Relaxed point defects in YWN3 (C2/c)

Each is one defect in a periodic cell, named by the atoms that it adds and removes. Nearby atoms may have rearranged, and its site needn't be the most stable one. Unless it was free, the lattice is the bulk crystal's, which may come from another functional.

Ni in place of one Y atom (N36NiW12Y11, charge -1, atomic moments summing to 1.9 μB), loosely relaxed in r2SCAN:
60
Lattice="0 -9.4843 0 -8.7443 0 -5.8033 7.7507 -4.7421 -5.823" pbc="T T T"
N -0.163 -5.686 -10.682
N -0.085 -11.972 -10.603
W 0.725 -10.421 -10.271
Ni -1.553 -13.368 -10.171
Y -1.556 -7.455 -10.173
N -3.022 -11.972 -9.751
N -2.962 -5.701 -9.651
N -0.421 -9.44 -9.06
N -3.838 -9.636 -8.355
N 1.717 -4.758 -8.349
N 4.243 -8.446 -7.856
N -1.217 -3.737 -7.904
N 4.546 -11.742 -7.833
N -0.996 -7.019 -7.813
W 5.166 -13.359 -7.368
W -0.327 -8.614 -7.374
W -5.853 -3.899 -7.364
Y -2.584 -11.458 -7.314
Y 2.817 -10.365 -7.271
Y 2.818 -6.691 -7.273
Y -2.652 -5.525 -7.346
W -5.005 -8.644 -7.159
W 0.47 -3.876 -7.177
N -4.276 -7.064 -6.774
N 1.085 -11.741 -6.712
N 1.396 -8.445 -6.694
N -4.118 -3.671 -6.728
N -1.541 -9.502 -6.156
N -7.028 -4.887 -6.17
N 3.919 -4.76 -6.195
N 6.053 -9.434 -5.478
N 0.538 -4.715 -5.477
N -4.975 -9.41 -5.44
N 3.155 -10.609 -4.925
N 3.392 -7.177 -4.895
N -2.378 -5.758 -4.939
N -2.125 -2.461 -4.912
W -1.462 -10.342 -4.466
W 4.058 -5.564 -4.497
Y -3.775 -7.53 -4.377
Y -3.839 -3.9 -4.38
W 4.905 -10.423 -4.275
Y 1.717 -8.645 -4.346
W -0.661 -5.6 -4.256
Y 1.652 -2.789 -4.344
W -6.183 -0.819 -4.222
N 0.252 -10.499 -3.776
N 0.005 -7.202 -3.809
N -5.278 -5.863 -3.789
N -5.518 -2.435 -3.83
N 2.852 -4.674 -3.275
N -2.658 -9.461 -3.24
N -0.58 -4.758 -2.569
N 2.007 -8.417 -2.001
N 2.159 -2.322 -1.948
Y 0.474 -6.715 -1.411
Y 0.536 -0.781 -1.372
W -1.787 -3.872 -1.346
N -1.117 -2.277 -0.906
N -0.894 -8.474 -0.829

Ni in place of one Y atom (N36NiW12Y11, charge +1, atomic moments summing to 1.7 μB), loosely relaxed in r2SCAN:
60
Lattice="0 -9.4843 0 -8.7443 0 -5.8033 7.7507 -4.7421 -5.823" pbc="T T T"
N -0.125 -5.704 -10.671
W 0.838 -10.443 -10.274
Y -1.558 -13.249 -10.175
Ni -1.563 -6.814 -10.178
N -2.994 -5.702 -9.68
N -3.401 -12.06 -9.567
N -0.354 -9.92 -8.848
N -3.818 -9.541 -8.415
N -1.118 -7.159 -8.38
N 1.734 -4.73 -8.395
N 4.473 -11.769 -7.866
N -1.217 -3.713 -7.84
N 4.354 -8.382 -7.75
W -0.409 -8.656 -7.528
W 5.121 -13.351 -7.372
Y -2.681 -11.426 -7.268
Y 2.815 -10.31 -7.273
Y 2.819 -6.651 -7.275
Y -2.66 -5.61 -7.297
W -5.847 -3.911 -7.327
W -5.019 -8.653 -7.194
W 0.509 -3.871 -7.167
N 1.272 -8.37 -6.806
N -4.337 -7.053 -6.773
N 1.162 -11.771 -6.682
N -4.104 -3.743 -6.693
N 6.735 -7.144 -6.182
N -1.564 -9.345 -6.133
N -7.051 -4.8 -6.105
N 3.889 -4.726 -6.145
N 5.992 -9.902 -5.681
N -4.9 -9.488 -5.501
N 0.583 -4.752 -5.498
N -7.463 -7.322 -4.962
N -2.326 -5.771 -4.964
N -2.125 -2.398 -4.976
N 3.052 -10.505 -4.907
N 3.313 -7.166 -4.94
W -1.488 -10.288 -4.484
W 3.977 -5.582 -4.474
Y 1.614 -8.627 -4.377
Y -3.765 -7.543 -4.404
W 4.791 -10.437 -4.268
Y -3.744 -3.885 -4.349
Y 1.657 -2.8 -4.321
W -0.636 -5.542 -4.234
W -6.105 -0.837 -4.245
N 0.203 -10.515 -3.755
N -5.175 -5.768 -3.812
N -5.437 -2.421 -3.789
N 0.002 -7.136 -3.746
N -2.698 -9.5 -3.211
N 2.782 -4.752 -3.214
N -0.557 -4.605 -2.582
N 1.986 -8.485 -2.038
N 2.218 -2.312 -1.951
Y 0.558 -6.682 -1.45
Y 0.54 -0.87 -1.421
W -1.716 -3.91 -1.195
N -0.901 -8.45 -0.884

Ni in place of one Y atom (N36NiW12Y11, charge -3), loosely relaxed in r2SCAN:
60
Lattice="0 -9.4843 0 -8.7443 0 -5.8033 7.7507 -4.7421 -5.823" pbc="T T T"
N 0.008 -6.006 -10.768
N -0.138 -11.87 -10.709
W 0.716 -10.37 -10.267
Y -1.557 -7.525 -10.16
N -3.152 -12.025 -9.511
N -3.128 -6.032 -9.534
N -0.45 -9.464 -9.018
N -3.783 -9.538 -8.389
N 1.641 -4.803 -8.369
N 4.49 -11.739 -7.844
N 4.255 -8.478 -7.81
N -0.987 -7.021 -7.776
N -1.243 -3.717 -7.584
Y -2.663 -5.531 -7.36
W 5.178 -13.31 -7.326
Y 2.807 -10.362 -7.258
W -0.349 -8.628 -7.34
Y 2.83 -6.694 -7.252
W -5.845 -3.859 -7.328
Y -2.65 -11.466 -7.234
W -4.96 -8.642 -7.155
W 0.485 -3.887 -7.103
N 1.384 -8.474 -6.702
N -4.302 -7.051 -6.684
N -4.123 -3.698 -6.653
N 1.143 -11.757 -6.65
N -1.552 -9.518 -6.103
N 3.984 -4.785 -6.132
N -7.051 -4.739 -6.126
N -4.918 -9.486 -5.462
N 6.071 -9.423 -5.48
N 0.634 -4.733 -5.414
Ni 6.728 -12.347 -5.139
N 3.252 -7.195 -4.956
N 3.173 -10.592 -4.904
N -2.354 -5.807 -4.931
N -2.151 -2.465 -4.819
W -1.467 -10.351 -4.407
W 3.994 -5.646 -4.447
W 4.925 -10.437 -4.263
Y 1.712 -8.704 -4.343
Y -3.786 -7.56 -4.345
W -0.633 -5.611 -4.257
Y -3.806 -3.969 -4.333
Y 1.696 -2.8 -4.315
W -6.113 -0.917 -4.232
N 0.064 -7.202 -3.838
N -5.289 -5.881 -3.777
N 0.258 -10.532 -3.737
N -5.381 -2.479 -3.742
N -2.664 -9.457 -3.196
N 2.82 -4.74 -3.192
N -0.554 -4.77 -2.574
N 2.065 -8.441 -2.023
N 2.241 -2.266 -2
Y 0.648 -6.649 -1.497
W -1.764 -3.867 -1.336
Y 0.574 -0.774 -1.324
N -0.783 -8.375 -1.038
N -1.114 -2.256 -0.914

Ni in place of one Y atom (N36NiW12Y11, charge -2, atomic moments summing to 1 μB), loosely relaxed in r2SCAN:
60
Lattice="0 -9.4843 0 -8.7443 0 -5.8033 7.7507 -4.7421 -5.823" pbc="T T T"
Ni -1.852 -6.605 -10.813
N 0.088 -11.889 -10.728
N -0.138 -5.764 -10.744
W 0.763 -10.3 -10.257
Y -1.552 -13.354 -10.17
N -3.247 -11.951 -9.602
N -3.025 -5.729 -9.584
N -0.349 -9.524 -8.944
N -3.843 -9.531 -8.368
N 1.686 -4.778 -8.39
N 4.467 -11.808 -7.852
N 4.254 -8.464 -7.875
N -1.238 -3.696 -7.832
N -0.784 -6.878 -7.521
W 5.153 -13.385 -7.388
W -5.832 -3.876 -7.367
Y -2.66 -11.417 -7.273
Y 2.814 -10.34 -7.27
W -0.3 -8.568 -7.329
Y 2.805 -6.726 -7.273
Y -2.635 -5.64 -7.298
W -5.019 -8.636 -7.151
W 0.477 -3.928 -7.153
N 1.168 -11.83 -6.711
N 1.438 -8.505 -6.661
N -4.327 -7.051 -6.694
N -4.1 -3.699 -6.716
N -7.018 -4.759 -6.161
N 3.929 -4.758 -6.161
N -1.552 -9.467 -6.124
N 5.983 -9.643 -5.621
N -4.956 -9.488 -5.471
N 0.573 -4.738 -5.449
N 3.111 -10.552 -4.911
N 3.38 -7.212 -4.922
N -2.391 -5.791 -4.906
N -2.128 -2.458 -4.933
W -1.467 -10.347 -4.469
W 4.009 -5.598 -4.465
Y 1.714 -8.649 -4.351
Y -3.828 -7.55 -4.36
Y -3.817 -3.919 -4.377
Y 1.673 -2.808 -4.358
W 4.849 -10.357 -4.273
W -0.659 -5.627 -4.259
W -6.179 -0.896 -4.251
N 0.258 -10.521 -3.802
N 0.01 -7.217 -3.789
N -5.247 -5.792 -3.792
N -5.507 -2.494 -3.801
N -2.689 -9.488 -3.248
N 2.789 -4.729 -3.244
N -0.57 -4.742 -2.602
N 2.001 -8.42 -2.012
N 2.241 -2.278 -2.014
Y 0.579 -0.831 -1.462
Y 0.55 -6.652 -1.435
W -1.781 -3.881 -1.352
N -1.18 -2.213 -1.013
N -0.88 -8.413 -0.901

Ni in place of one Y atom (N36NiW12Y11, atomic moments summing to 1 μB), loosely relaxed in r2SCAN:
60
Lattice="0 -9.4843 0 -8.7443 0 -5.8033 7.7507 -4.7421 -5.823" pbc="T T T"
N 0.256 -12.052 -10.769
N -0.124 -5.734 -10.68
W 0.834 -10.435 -10.272
Y -1.56 -13.3 -10.175
Ni -1.56 -6.874 -10.175
N -2.995 -5.734 -9.668
N -3.375 -12.052 -9.579
N -0.336 -9.87 -8.861
N -3.829 -9.549 -8.41
N 1.728 -4.735 -8.396
N -1.07 -7.096 -8.3
N 4.465 -11.781 -7.857
N 4.338 -8.379 -7.773
N -1.219 -3.705 -7.842
W -0.399 -8.622 -7.522
W 5.124 -13.361 -7.374
Y -2.677 -11.427 -7.277
Y 2.813 -10.296 -7.273
Y 2.815 -6.668 -7.272
Y -2.643 -5.628 -7.303
W -5.841 -3.91 -7.334
W -5.022 -8.653 -7.189
W 0.506 -3.876 -7.168
N 1.292 -8.375 -6.778
N -4.329 -7.058 -6.759
N 1.165 -11.778 -6.688
N -4.103 -3.733 -6.696
N 6.698 -7.094 -6.248
N -1.569 -9.34 -6.137
N -7.038 -4.81 -6.117
N 3.894 -4.731 -6.148
N 5.973 -9.869 -5.68
N -4.916 -9.489 -5.498
N 0.576 -4.748 -5.493
N -2.33 -5.772 -4.951
N -2.126 -2.399 -4.983
N 3.054 -10.516 -4.907
N 3.322 -7.177 -4.934
W -1.485 -10.287 -4.496
W 3.994 -5.593 -4.477
Y 1.621 -8.626 -4.379
Y -3.771 -7.548 -4.398
W 4.796 -10.433 -4.273
Y -3.746 -3.885 -4.346
Y 1.656 -2.803 -4.326
W -0.638 -5.541 -4.225
W -6.119 -0.851 -4.245
N 0.206 -10.513 -3.767
N -5.176 -5.779 -3.811
N -5.446 -2.436 -3.794
N 0.006 -7.135 -3.738
N -2.694 -9.497 -3.222
N 2.798 -4.747 -3.22
N -0.554 -4.595 -2.584
N 1.986 -8.475 -2.032
N 2.212 -2.315 -1.961
Y 0.552 -6.683 -1.441
Y 0.524 -0.885 -1.416
W -1.723 -3.88 -1.2
N -0.9 -8.446 -0.883

Ni in place of one Y atom (N36NiW12Y11, charge +3), loosely relaxed in r2SCAN:
60
Lattice="0 -9.4843 0 -8.7443 0 -5.8033 7.7507 -4.7421 -5.823" pbc="T T T"
N -0.222 -5.934 -10.778
W 0.823 -10.448 -10.28
Y -1.495 -13.399 -10.156
Ni -1.625 -7.038 -10.046
N -3.229 -11.972 -9.807
N -3.028 -5.782 -9.661
N -0.332 -9.858 -8.86
N 1.651 -4.777 -8.469
N -3.85 -9.702 -8.328
N -1.001 -7.032 -8.227
N 4.324 -8.389 -7.873
N -1.242 -3.75 -7.847
W -0.377 -8.594 -7.516
W -5.831 -3.901 -7.382
W 5.254 -13.028 -7.271
Y -2.574 -11.411 -7.253
N 4.996 -11.102 -7.289
Y 2.623 -10.286 -7.289
Y 2.788 -6.613 -7.326
Y -2.673 -5.647 -7.341
W -5.061 -8.744 -7.199
W 0.481 -3.924 -7.199
N 1.339 -8.381 -6.811
N -4.366 -7.138 -6.815
N -4.084 -3.713 -6.779
N 1.118 -11.821 -6.684
N 4.051 -4.558 -6.196
N -1.549 -9.257 -6.121
N -6.978 -4.823 -6.126
N 6.553 -8.057 -5.665
N -5.017 -9.543 -5.512
N 0.586 -4.836 -5.549
N 6.035 -9.212 -5.301
N -7.496 -7.316 -4.998
N 3.32 -7.094 -5.043
N -2.36 -5.786 -4.974
N 3.047 -10.485 -4.913
N -2.316 -2.18 -4.891
Y -3.892 -7.528 -4.572
Y 1.634 -8.599 -4.46
W 4.015 -5.532 -4.537
Y -3.813 -3.865 -4.474
W -1.552 -10.111 -4.439
Y 1.625 -2.785 -4.355
W -0.639 -5.604 -4.304
W -6.223 -0.949 -4.293
W 4.781 -10.371 -4.244
N 0.138 -10.487 -3.782
N -0.007 -7.179 -3.769
N -5.185 -5.832 -3.782
N -5.504 -2.493 -3.797
N 2.79 -4.754 -3.259
N -2.653 -9.041 -3.165
N -0.525 -4.643 -2.637
N 1.974 -8.574 -2.105
N 2.22 -2.313 -2.03
Y 0.785 -6.722 -1.528
W -1.999 -4.554 -1.483
Y 0.608 -0.869 -1.518
N -0.803 -8.517 -0.904

Ni in place of one Y atom (N36NiW12Y11, charge +2, atomic moments summing to 1.1 μB), loosely relaxed in r2SCAN:
60
Lattice="0 -9.4843 0 -8.7443 0 -5.8033 7.7507 -4.7421 -5.823" pbc="T T T"
N -0.197 -5.813 -10.794
W 0.817 -10.428 -10.277
Y -1.503 -13.375 -10.171
Ni -1.606 -7.061 -10.061
N -3.283 -12.01 -9.739
N -3.003 -5.73 -9.717
N -0.325 -9.878 -8.846
N 1.658 -4.749 -8.454
N -3.839 -9.681 -8.323
N -1.032 -7.083 -8.135
N 4.316 -8.378 -7.876
N -1.241 -3.743 -7.845
W -0.379 -8.621 -7.474
N 4.935 -11.143 -7.366
Y -2.67 -5.635 -7.369
W -5.828 -3.889 -7.381
W 5.237 -13.027 -7.293
Y 2.623 -10.29 -7.293
Y 2.779 -6.613 -7.323
Y -2.578 -11.414 -7.245
W -5.047 -8.717 -7.195
W 0.479 -3.911 -7.191
N 1.347 -8.383 -6.786
N -4.361 -7.107 -6.809
N -4.088 -3.705 -6.769
N 1.102 -11.806 -6.668
N 4.02 -4.553 -6.216
N -1.562 -9.312 -6.11
N -6.97 -4.806 -6.132
N 6.61 -8.25 -5.716
N -4.99 -9.501 -5.504
N 0.597 -4.826 -5.543
N 6.041 -9.393 -5.348
N -7.506 -7.281 -5.011
N 3.344 -7.081 -5.042
N -2.359 -5.77 -4.993
N 3.034 -10.491 -4.913
N -2.301 -2.218 -4.872
Y 1.662 -8.594 -4.453
Y -3.868 -7.507 -4.548
W 4.027 -5.506 -4.548
Y -3.843 -3.857 -4.464
W -1.553 -10.14 -4.422
W -0.639 -5.61 -4.317
Y 1.629 -2.774 -4.349
W -6.22 -0.896 -4.295
W 4.767 -10.399 -4.223
N 0.144 -10.489 -3.766
N -0.002 -7.186 -3.789
N -5.186 -5.821 -3.783
N -5.527 -2.466 -3.814
N 2.8 -4.751 -3.253
N -2.667 -9.064 -3.181
N -0.524 -4.682 -2.639
N 1.988 -8.546 -2.102
N 2.214 -2.301 -2.029
Y 0.784 -6.699 -1.529
W -2.009 -4.567 -1.497
Y 0.62 -0.839 -1.492
N -0.817 -8.489 -0.915
